Computed properties of Mg3VRh4 (R-3m)

The starting structure is a guess, made by putting other elements into another crystal's structure, and relaxing or resizing it with learned potentials.

Method
Our DFT code relaxed the cell in r2SCAN, with our DFT code's soft PAW datasets, plane waves to 500 eV, Gaussian smearing of 0.1 eV. A copy was also relaxed with PBEsol (our DFT code) and the machine-learned potential PET-OMat-S.

Computing times, on virtual CPUs of a shared AMD EPYC server
Method | k-points | One run
r2SCAN (our DFT code) | 11×11×11 | 1.8 min on 1 CPU
r2SCAN (VASP) | 11×11×11 | not given
PBEsol (our DFT code) | 11×11×11 | 64 s on 1 CPU
HSE06 (our DFT code) | 10×10×10 | 55 s on 16 CPUs
HISS (our DFT code) | 10×10×10 | 92 s on 16 CPUs
PET-OMat-S | n/a | under 1 s on 1 CPU
One run is the wall time to compute the 8-atom cell from scratch, at fixed geometry with those k-points, plus any analysis of its bands, orbitals and charges, which differs between methods.

The density of states is a broadened average over interpolated bands, and can be 20% or more from the value at the Fermi level itself.

Structure
The crystal is trigonal (R-3m). Its primitive cell in JSON:
{"lattice_angstrom": [[-4.3356, 0.0, 0.0], [2.1678, -3.7547, 0.0], [2.1678, 1.2516, 7.0267]], "species": ["Mg", "Mg", "Mg", "V", "Rh", "Rh", "Rh", "Rh"], "fractional": [[0.0, 0.0, 0.0], [0.5051, 0.2526, 0.7577], [0.4949, 0.7474, 0.2423], [0.0, 0.5, 0.5], [0.2585, 0.1292, 0.3877], [0.7415, 0.8708, 0.6123], [0.7618, 0.3809, 0.1426], [0.2382, 0.6191, 0.8574]]}

Properties
Property | r2SCAN | PBEsol | PET-OMat-S
Formation energy (eV/atom) | −0.539 | −0.457 | −0.497
Volume per atom (Å³) | 14.30 | 14.16 | 14.66
Bulk modulus (GPa) | n/a | 155 | 139
Density of states at E_F (states/eV per atom) | 0.44 | 0.44 | n/a
Shear modulus (GPa) | n/a | 75 | 67
Debye temperature from elasticity (K) | n/a | 425 | 403

It has no band gap in r2SCAN, and the states at the Fermi level are mainly Rh d and V d. It has none in HSE06 or HISS either.

Stability
At 0 K, PBEsol finds no imaginary vibration at the zone centre.